Relaxed structures from a DFT study of Hf(NMe2)4 adsorbed on hydroxylated bixbyite In2O3(111), with 3.4 bridging OH per nm²

They can include metastable forms and reference structures, such as a clean host or a free molecule. Learned potentials proposed many of the starting structures, and made any amorphous part.

A slab (C8H36HfIn48N4O78), relaxed in r2SCAN+rVV10 with the first 49 atoms held:
175
Lattice="14.3236 0 0 -7.1618 12.4046 0 0 0 35" pbc="T T F"
H 4.276 0.312 5.001
H 11.913 3.546 5
H 5.291 8.563 5
H 0.086 6.326 5.257
H -1.729 9.163 5.256
H 1.632 9.319 5.257
O 4.125 0.157 5.938
O 12.12 3.493 5.937
O 5.232 8.755 5.94
O -0.043 6.332 6.211
O 1.694 9.202 6.211
O -1.659 9.272 6.21
O 3.449 5.996 6.622
O -3.696 6.417 6.621
O 0.241 12.394 6.621
O 8.838 3.029 6.812
O 5.363 3.233 6.812
O 7.277 6.14 6.812
O 10.528 0.131 6.859
O 2.008 3.218 6.858
O 8.942 9.053 6.859
In -1.904 5.331 7.169
In 3.492 8.091 7.17
In -1.595 11.385 7.169
In 3.666 1.933 7.328
In 7.031 1.986 7.265
In 10.812 2.209 7.328
In 9.084 5.096 7.264
In 5.364 5.319 7.264
In 7 8.26 7.328
In -0.003 8.269 7.389
In 1.7 5.216 7.525
In -3.497 8.32 7.525
In 1.79 11.269 7.525
In 0.347 2.245 7.673
In -5.394 10.978 7.673
In 5.04 11.583 7.672
O 1.87 0.644 7.817
O 12.826 1.298 7.816
O 6.782 10.46 7.818
O -0.257 4.351 8.133
O 3.517 10.007 8.134
O -3.268 10.448 8.133
O 5.279 0.783 8.196
O 11.002 4.181 8.196
O 5.197 7.437 8.195
O -1.653 7.294 8.305
O 1.667 7.327 8.305
O -0.021 10.185 8.306
O 7.277 2.259 9.335
O 8.69 5.187 9.307
O 5.372 4.953 9.356
O 10.523 1.828 9.508
O 7.454 8.229 9.493
O 3.468 2.359 9.555
O 1.951 4.873 9.701
O -3.875 8.286 9.681
O 1.946 11.616 9.702
O 0.294 2.04 9.842
O -5.555 11.139 9.84
O 5.253 11.647 9.836
In 12.534 1.348 10.133
In 6.888 10.189 10.132
In 2.046 0.873 10.159
In 5.393 1.282 10.207
In 10.471 4.034 10.192
In 5.542 7.072 10.204
In -3.572 10.325 10.309
In 3.566 10.335 10.328
In 8.733 1.196 10.447
In 7.117 4.147 10.368
In -0.01 4.178 10.36
In 1.824 6.916 10.384
In 8.918 6.991 10.391
In -2.006 7.378 10.491
In 0.272 10.476 10.478
In 3.784 4.21 10.587
O -1.589 9.534 10.774
O -1.947 3.378 10.883
O 1.892 8.958 10.862
O 5.195 9.046 10.914
O -3.278 12.377 10.944
O 10.842 5.928 11.045
O -0.154 6.325 10.982
O 6.859 0.046 11.124
O 3.729 6.436 11.216
O 7.019 6.072 11.307
O 5.53 3.045 11.393
O 8.849 3.335 11.368
O 12.625 0.923 12.268
O 1.635 0.982 12.299
O 7.202 10.499 12.27
O 9.115 0.852 12.435
O 9.046 7.502 12.392
O 0.225 3.922 12.486
O -3.87 10.195 12.488
O 3.586 10.683 12.478
O 3.281 4.175 12.677
O -1.93 7.618 12.75
O 0.389 10.194 12.814
In -1.734 3.014 13.043
In 2.132 9.064 13.035
In -1.76 9.676 12.957
In 5.422 9.477 13.066
In -3.679 12.326 13.103
In 10.638 6.324 13.247
In 7.144 12.402 13.181
In 7.328 0.001 13.322
In -0.38 6.068 13.267
In 10.812 0.176 13.444
In 8.962 2.946 13.441
In 3.767 6.13 13.448
In 7.39 6.317 13.374
In 8.771 9.295 13.447
In 1.819 2.893 13.454
In 5.25 3.118 13.48
O -2.135 4.962 13.612
O 5.693 5.164 13.704
O 1.533 6.987 13.73
O 3.908 8.227 13.704
O -1.782 11.605 13.767
O 7.058 2.097 13.907
O 8.995 5.037 13.865
O 3.647 1.823 14.017
O 10.876 2.233 14.04
O 6.948 8.308 14.004
O -0.05 1.847 14.408
O -5.499 11.406 14.381
O 5.465 11.446 14.378
O -4.198 8.071 14.7
O 1.902 11.991 14.707
O 1.264 4.388 15.032
H -0.309 8.773 14.952
H -2.013 8.353 15.308
H 1.469 9.494 15.349
H 5.538 11.298 15.327
H -5.42 11.518 15.334
H -0.214 1.744 15.352
H 0.544 3.953 15.501
N -0.622 6.754 15.494
H -4.445 7.862 15.606
C -0.965 8.173 15.592
H 1.84 12.288 15.619
H 3.458 3.691 15.706
N 3.679 5.812 15.702
H 5.126 4.282 15.94
H -2.622 6.123 15.87
H 5.682 6.474 15.926
Hf 1.535 6.372 15.966
H 4.467 7.76 15.98
H 3.051 9.824 16.077
C 4.066 4.474 16.158
H -1.39 4.936 16.264
C -1.608 6.005 16.272
C 4.675 6.735 16.274
C 2.029 9.466 16.289
H -0.833 8.557 16.615
N 2.016 8.163 16.897
H 1.542 10.225 16.923
H 1.751 3.405 17.246
H 3.95 4.394 17.248
H -1.626 6.346 17.314
H 4.672 6.66 17.368
N 1.125 5.359 17.732
C 1.192 3.941 18.012
H 0.183 3.493 18.089
H 3.634 8.722 18.139
C 2.634 8.267 18.206
H 0.305 7.076 18.645
H 2.746 7.286 18.667
C 0.475 6.018 18.852
H 2.039 8.9 18.882
H 1.686 3.744 18.976
H -0.499 5.558 19.076
H 1.079 5.945 19.77

A slab (C8H36HfIn48N4O78), relaxed in r2SCAN+rVV10 with the first 49 atoms held:
175
Lattice="14.3236 0 0 -7.1618 12.4046 0 0 0 35" pbc="T T F"
H 4.276 0.312 5.001
H 11.913 3.546 5
H 5.291 8.563 5
H 0.086 6.326 5.257
H -1.729 9.163 5.256
H 1.632 9.319 5.257
O 4.125 0.157 5.938
O 12.12 3.493 5.937
O 5.232 8.755 5.94
O -0.043 6.332 6.211
O 1.694 9.202 6.211
O -1.659 9.272 6.21
O 3.449 5.996 6.622
O -3.696 6.417 6.621
O 0.241 12.394 6.621
O 8.838 3.029 6.812
O 5.363 3.233 6.812
O 7.277 6.14 6.812
O 10.528 0.131 6.859
O 2.008 3.218 6.858
O 8.942 9.053 6.859
In -1.904 5.331 7.169
In 3.492 8.091 7.17
In -1.595 11.385 7.169
In 3.666 1.933 7.328
In 7.031 1.986 7.265
In 10.812 2.209 7.328
In 9.084 5.096 7.264
In 5.364 5.319 7.264
In 7 8.26 7.328
In -0.003 8.269 7.389
In 1.7 5.216 7.525
In -3.497 8.32 7.525
In 1.79 11.269 7.525
In 0.347 2.245 7.673
In -5.394 10.978 7.673
In 5.04 11.583 7.672
O 1.87 0.644 7.817
O 12.826 1.298 7.816
O 6.782 10.46 7.818
O -0.257 4.351 8.133
O 3.517 10.007 8.134
O -3.268 10.448 8.133
O 5.279 0.783 8.196
O 11.002 4.181 8.196
O 5.197 7.437 8.195
O -1.653 7.294 8.305
O 1.667 7.327 8.305
O -0.021 10.185 8.306
O 7.323 2.316 9.311
O 5.493 4.974 9.339
O 8.735 5.26 9.348
O 10.534 1.86 9.521
O 3.475 2.345 9.526
O 7.466 8.207 9.58
O 1.949 4.883 9.674
O -3.906 8.266 9.737
O 1.958 11.669 9.669
O 0.293 2.003 9.844
O -5.548 11.114 9.848
O 5.214 11.648 9.832
In 12.525 1.342 10.144
In 6.842 10.202 10.102
In 2.056 0.85 10.174
In 5.394 1.33 10.186
In 10.496 4.05 10.196
In 5.6 7.071 10.22
In 0.01 4.13 10.301
In -3.537 10.32 10.345
In 3.518 10.307 10.327
In 8.736 1.22 10.434
In 3.828 4.235 10.444
In 7.186 4.179 10.391
In 1.797 6.928 10.445
In 0.263 10.534 10.419
In -2.043 7.396 10.475
In 8.919 6.993 10.595
O -0.312 6.221 10.767
O 1.869 9 10.792
O -1.579 9.517 10.828
O -1.939 3.382 10.922
O 5.164 9.037 10.916
O -3.255 12.378 10.947
O 6.863 0.152 11.074
O 3.8 6.398 11.103
O 10.817 5.917 11.171
O 5.611 3.079 11.359
O 8.896 3.388 11.418
O 7.067 6.079 11.488
O 7.076 10.575 12.205
O 1.659 0.934 12.323
O 12.633 0.928 12.278
O 9.134 0.892 12.444
O 0.286 3.885 12.448
O 3.3 4.028 12.434
O -3.9 10.175 12.522
O 0.481 10.463 12.546
O 3.549 10.651 12.498
O 1.526 6.893 12.685
O 9.11 7.456 12.737
O -1.863 7.566 12.782
In -0.29 5.989 12.963
In -1.662 2.996 13.063
In 1.934 9.045 13.079
In 5.228 9.421 13.065
In -1.441 9.602 13.062
In -3.629 12.281 13.103
In 14.291 0.024 13.209
In 8.576 9.431 13.178
In 7.306 0.067 13.27
In 3.458 6.04 13.277
In -3.54 6.24 13.318
In 10.81 0.144 13.443
In 1.897 2.88 13.438
In 5.196 3.155 13.406
In 8.998 2.89 13.451
In 7.211 6.312 13.624
O -1.91 4.952 13.789
O 5.378 5.222 13.812
O 3.707 8.127 13.789
O -1.747 11.552 13.79
O 7.044 2.156 13.915
O 6.855 8.416 13.924
O 3.694 1.786 14.024
O 10.925 2.222 14.034
O 9.029 4.963 14.097
O 0.024 1.925 14.408
O -5.598 11.347 14.393
O 5.437 11.482 14.395
O 0.171 8.712 14.476
O 2.115 4.744 14.655
O 1.879 11.894 14.682
H -3.736 8.927 14.924
H 0.291 9.292 15.237
H 5.485 11.351 15.348
H -0.125 1.928 15.359
H -5.604 11.371 15.355
N -3.589 6.891 15.539
H 9.058 8.203 15.494
H 2.177 4.775 15.613
H -1.644 7.75 15.638
H 1.814 12.114 15.615
C -4.178 8.228 15.655
H 7.113 3.915 15.759
H -1.705 6.02 15.907
N 7.263 6.036 15.951
H 5.609 4.718 16.146
C -2.232 6.952 16.104
H 11.705 2.737 16.223
Hf 9.293 5.407 16.25
C 6.683 4.738 16.345
H 5.491 7.123 16.289
H 9.686 1.446 16.435
H 6.964 8.066 16.432
C 6.528 7.091 16.645
H -4.003 8.659 16.647
H 8.135 2.243 16.748
N 9.811 3.512 16.71
H 11.709 4.434 16.691
C 11.247 3.462 16.908
C 9.195 2.246 17.009
H -2.276 7.129 17.187
H 6.846 4.547 17.419
H 6.525 6.919 17.728
H 11.508 3.209 17.948
H 8.737 8.066 17.93
H 9.289 1.989 18.077
N 9.333 6.06 18.234
C 9.081 7.402 18.722
H 9.778 4.183 19.077
H -4.342 7.85 19.172
C 9.618 5.215 19.381
H 8.305 7.404 19.505
H 10.513 5.558 19.926
H 8.787 5.232 20.103

A slab (C8H36HfIn48N4O78), relaxed in r2SCAN+rVV10 with the first 49 atoms held:
175
Lattice="14.3236 0 0 -7.1618 12.4046 0 0 0 35" pbc="T T F"
H 4.276 0.312 5.001
H 11.913 3.546 5
H 5.291 8.563 5
H 0.086 6.326 5.257
H -1.729 9.163 5.256
H 1.632 9.319 5.257
O 4.125 0.157 5.938
O 12.12 3.493 5.937
O 5.232 8.755 5.94
O -0.043 6.332 6.211
O 1.694 9.202 6.211
O -1.659 9.272 6.21
O 3.449 5.996 6.622
O -3.696 6.417 6.621
O 0.241 12.394 6.621
O 8.838 3.029 6.812
O 5.363 3.233 6.812
O 7.277 6.14 6.812
O 10.528 0.131 6.859
O 2.008 3.218 6.858
O 8.942 9.053 6.859
In -1.904 5.331 7.169
In 3.492 8.091 7.17
In -1.595 11.385 7.169
In 3.666 1.933 7.328
In 7.031 1.986 7.265
In 10.812 2.209 7.328
In 9.084 5.096 7.264
In 5.364 5.319 7.264
In 7 8.26 7.328
In -0.003 8.269 7.389
In 1.7 5.216 7.525
In -3.497 8.32 7.525
In 1.79 11.269 7.525
In 0.347 2.245 7.673
In -5.394 10.978 7.673
In 5.04 11.583 7.672
O 1.87 0.644 7.817
O 12.826 1.298 7.816
O 6.782 10.46 7.818
O -0.257 4.351 8.133
O 3.517 10.007 8.134
O -3.268 10.448 8.133
O 5.279 0.783 8.196
O 11.002 4.181 8.196
O 5.197 7.437 8.195
O -1.653 7.294 8.305
O 1.667 7.327 8.305
O -0.021 10.185 8.306
O 7.27 2.269 9.348
O 8.686 5.202 9.338
O 5.416 4.939 9.353
O 10.552 1.851 9.521
O 7.449 8.187 9.527
O 3.489 2.363 9.577
O 1.955 4.883 9.719
O -3.916 8.255 9.68
O 1.95 11.661 9.664
O 0.299 2.026 9.841
O -5.554 11.119 9.832
O 5.275 11.662 9.834
In 2.062 0.856 10.142
In 6.893 10.178 10.134
In 5.396 1.32 10.23
In 12.541 1.352 10.165
In 10.501 4.04 10.203
In 5.553 7.065 10.204
In 0.018 4.132 10.322
In -3.572 10.301 10.287
In 3.578 10.361 10.283
In 8.747 1.206 10.442
In 7.122 4.136 10.412
In -2.07 7.371 10.444
In 0.26 10.492 10.431
In 1.782 6.937 10.459
In 8.894 6.967 10.47
In 3.81 4.231 10.598
O 1.902 9.043 10.734
O -0.304 6.236 10.762
O -1.598 9.499 10.76
O 5.2 9.051 10.89
O -3.258 12.34 10.894
O -1.919 3.392 10.954
O 6.865 0.052 11.105
O 10.829 5.916 11.135
O 3.764 6.434 11.16
O 8.883 3.33 11.366
O 5.547 3.081 11.499
O 6.918 6.011 11.453
O 1.625 0.927 12.257
O 12.667 0.948 12.304
O 7.211 10.479 12.272
O 9.179 0.815 12.415
O 3.642 10.719 12.417
O 0.3 3.951 12.539
O 9 7.447 12.47
O -3.875 10.128 12.459
O 3.276 4.196 12.656
O 0.376 10.205 12.745
O 1.457 7.04 12.762
O -1.889 7.597 12.799
In -0.371 6.046 12.93
In 2.137 9.165 12.904
In -1.742 9.642 12.941
In 5.405 9.475 13.034
In -3.654 12.217 13.032
In -1.669 3.045 13.117
In 7.165 12.384 13.197
In 10.625 6.31 13.334
In 0.199 12.363 13.276
In 10.865 0.18 13.439
In 1.925 2.804 13.416
In 8.998 2.921 13.422
In 3.471 6.205 13.357
In 7.243 6.296 13.504
In 8.753 9.266 13.459
O 3.841 8.262 13.636
In 5.289 3.08 13.659
O 3.717 1.671 13.834
O 7.143 2.018 13.785
O -2.016 5.043 13.768
O -1.756 11.538 13.77
O 8.911 5.021 13.908
O 10.912 2.26 14.043
O 6.9 8.321 14.022
O 5.38 5.294 14.226
O 0.046 1.896 14.391
O -5.499 11.356 14.38
O 5.482 11.45 14.38
O 1.978 11.808 14.638
O -4.138 8.077 14.707
H 1.016 4.949 15.131
H 0.598 6.694 15.233
H 5.554 11.301 15.328
H -5.399 11.465 15.332
H -0.012 1.924 15.352
O 2.713 3.554 15.391
N 2.644 6.255 15.538
H 3.08 2.677 15.573
C 1.236 5.886 15.64
H -4.269 7.933 15.649
H 2.088 8.311 15.645
H 1.914 11.908 15.592
H 7.324 4.138 15.793
N 5.491 3.071 15.974
H 7.258 6.087 16.044
C 2.755 7.587 16.145
H 3.77 7.967 16.079
H 5.701 0.971 16.162
H 7.5 2.436 16.2
Hf 4.261 4.885 16.288
H 4.066 1.546 16.427
C 6.885 3.326 16.372
H 6.877 7.749 16.517
C 5.115 1.797 16.587
H 0.923 5.765 16.686
C 6.845 6.7 16.849
N 5.508 6.28 17.207
H 2.445 7.55 17.199
H 6.95 3.588 17.438
H 1.608 3.711 17.511
H 5.289 1.825 17.67
H 7.538 6.591 17.7
N 3.544 4.257 18.121
H 5.051 8.142 18.109
C 2.252 3.657 18.387
C 5.086 7.066 18.351
H 2.352 2.594 18.67
H 4.095 6.766 18.691
H 5.368 4.541 19.131
H 1.743 4.157 19.226
H 5.783 6.956 19.197
C 4.37 4.14 19.308
H 4.474 3.088 19.617
H 3.932 4.677 20.165

A slab (C8H36HfIn48N4O78), relaxed in r2SCAN+rVV10 with the first 49 atoms held:
175
Lattice="14.3236 0 0 -7.1618 12.4046 0 0 0 35" pbc="T T F"
H 4.276 0.312 5.001
H 11.913 3.546 5
H 5.291 8.563 5
H 0.086 6.326 5.257
H -1.729 9.163 5.256
H 1.632 9.319 5.257
O 4.125 0.157 5.938
O 12.12 3.493 5.937
O 5.232 8.755 5.94
O -0.043 6.332 6.211
O 1.694 9.202 6.211
O -1.659 9.272 6.21
O 3.449 5.996 6.622
O -3.696 6.417 6.621
O 0.241 12.394 6.621
O 8.838 3.029 6.812
O 5.363 3.233 6.812
O 7.277 6.14 6.812
O 10.528 0.131 6.859
O 2.008 3.218 6.858
O 8.942 9.053 6.859
In -1.904 5.331 7.169
In 3.492 8.091 7.17
In -1.595 11.385 7.169
In 3.666 1.933 7.328
In 7.031 1.986 7.265
In 10.812 2.209 7.328
In 9.084 5.096 7.264
In 5.364 5.319 7.264
In 7 8.26 7.328
In -0.003 8.269 7.389
In 1.7 5.216 7.525
In -3.497 8.32 7.525
In 1.79 11.269 7.525
In 0.347 2.245 7.673
In -5.394 10.978 7.673
In 5.04 11.583 7.672
O 1.87 0.644 7.817
O 12.826 1.298 7.816
O 6.782 10.46 7.818
O -0.257 4.351 8.133
O 3.517 10.007 8.134
O -3.268 10.448 8.133
O 5.279 0.783 8.196
O 11.002 4.181 8.196
O 5.197 7.437 8.195
O -1.653 7.294 8.305
O 1.667 7.327 8.305
O -0.021 10.185 8.306
O 7.337 2.241 9.331
O 5.452 4.949 9.331
O 8.729 5.184 9.341
O 10.542 1.835 9.544
O 3.468 2.354 9.514
O 7.447 8.2 9.523
O 1.955 4.914 9.693
O -3.911 8.269 9.683
O 1.952 11.645 9.707
O 0.302 2.041 9.838
O -5.557 11.141 9.825
O 5.249 11.632 9.847
In 12.544 1.35 10.145
In 2.044 0.867 10.16
In 5.377 1.321 10.176
In 10.502 4.033 10.21
In 5.584 7.076 10.213
In 6.883 10.177 10.159
In 0.007 4.16 10.311
In -3.59 10.334 10.301
In 3.547 10.299 10.336
In 7.172 4.109 10.365
In 3.82 4.226 10.446
In 8.779 1.175 10.536
In 1.805 6.953 10.47
In 8.912 6.975 10.46
In -2.055 7.391 10.456
In 0.262 10.477 10.453
O -0.271 6.276 10.791
O 1.844 9.015 10.846
O -1.621 9.53 10.754
O -1.922 3.414 10.922
O -3.277 12.396 10.95
O 6.854 0.101 11.042
O 5.192 9.027 10.991
O 10.845 5.921 11.132
O 3.796 6.448 11.184
O 5.596 3.047 11.38
O 8.9 3.244 11.406
O 7.008 6.001 11.367
O 12.651 0.996 12.245
O 7.284 10.445 12.241
O 1.607 0.97 12.299
O 3.292 4.039 12.43
O 0.273 3.978 12.487
O 9.028 7.449 12.469
O -3.888 10.172 12.458
O 3.499 10.609 12.456
O 9.062 0.724 12.679
O 0.277 10.36 12.719
O 1.585 6.965 12.81
O -1.837 7.625 12.802
In -1.805 9.698 12.937
In -0.323 6.046 12.961
In 7.074 0.109 13.15
In -1.697 3.053 13.091
In 1.965 9.148 13.138
In 5.364 9.53 13.135
In -3.765 12.332 13.104
In 7.122 12.367 13.19
In 3.467 6.002 13.308
In 10.66 6.329 13.328
In 5.168 3.177 13.44
In 7.284 6.276 13.43
In 8.739 9.279 13.433
In 10.963 0.095 13.483
In 1.855 2.903 13.454
In 8.967 2.913 13.491
O -2 5.054 13.77
O -1.89 11.64 13.777
O 6.991 2.145 13.891
O 8.941 5.016 13.89
O 5.417 5.262 13.872
O 3.638 1.834 14.039
O 10.897 2.227 14.03
O 6.878 8.273 13.987
O 5.551 11.431 14.205
O 3.765 8.461 14.268
O 0.003 1.964 14.377
O -5.463 11.384 14.383
O 2.224 4.719 14.715
O -4.112 8.115 14.68
H -0.155 7.209 15.174
H -0.865 9.423 15.2
O 2.877 11.316 15.17
H -0.15 1.956 15.328
N 1.181 8.866 15.3
H -5.405 11.505 15.337
H 1.555 6.775 15.404
H 0.263 10.772 15.4
H 2.525 4.627 15.624
H -4.173 8.014 15.634
H 2.186 11.8 15.632
H 4.241 6.471 15.733
C 0.796 7.507 15.666
C 0.083 9.735 15.681
H 5.472 10.864 15.694
H 6.469 8.74 16.183
Hf 3.225 9.371 16.173
N 5.281 10.421 16.632
H 0.593 7.425 16.743
C 4.284 6.495 16.819
H -0.113 9.701 16.758
C 6.405 9.525 16.937
H 7.351 10.087 16.935
H 5.332 6.286 17.089
H 3.685 5.658 17.22
H 4.556 12.303 17.211
N 3.844 7.771 17.337
H 2.476 12.31 17.45
C 5.234 11.537 17.584
H 6.23 11.983 17.705
N 2.224 10.237 17.815
H 6.276 9.082 17.924
H 0.825 11.836 17.904
C 1.896 11.625 18.07
H 1.603 8.371 18.582
H 4.88 11.196 18.558
C 4.108 7.803 18.764
C 1.483 9.436 18.775
H 0.405 9.665 18.751
H 5.149 7.519 18.977
H 2.104 11.901 19.116
H 3.933 8.796 19.175
H 3.475 7.088 19.315
H 1.812 9.632 19.808

The free adsorbate (C8H24HfN4), relaxed in r2SCAN+rVV10:
37
C8H24HfN4
Hf 0.033 0.036 0.03
C -2.525 -0.984 -1.269
N -1.7 0.184 -1.045
C -2.277 1.366 -1.644
H -3.544 -0.845 -0.877
H -2.619 -1.224 -2.339
H -2.101 -1.861 -0.768
H -2.384 1.263 -2.734
H -1.654 2.243 -1.452
H -3.28 1.578 -1.241
C 0.314 -2.388 2.06
N -0.331 -1.174 1.617
C -1.491 -0.847 2.424
H -0.37 -3.249 2.025
H 1.174 -2.612 1.427
H 0.67 -2.304 3.098
H -1.978 0.064 2.054
H -1.222 -0.672 3.476
H -2.244 -1.649 2.406
C 2.899 -0.486 -1.046
N 1.499 -0.849 -1.074
C 1.233 -1.878 -2.056
H 3.535 -1.344 -0.778
H 3.079 0.303 -0.311
H 3.247 -0.122 -2.025
H 0.17 -2.134 -2.075
H 1.512 -1.558 -3.072
H 1.794 -2.799 -1.839
C 1.071 2.75 -0.411
N 0.66 1.86 0.657
C 0.791 2.464 1.962
H 0.981 2.255 -1.387
H 0.457 3.662 -0.451
H 2.12 3.061 -0.305
H 0.475 1.764 2.737
H 1.831 2.754 2.173
H 0.177 3.373 2.053
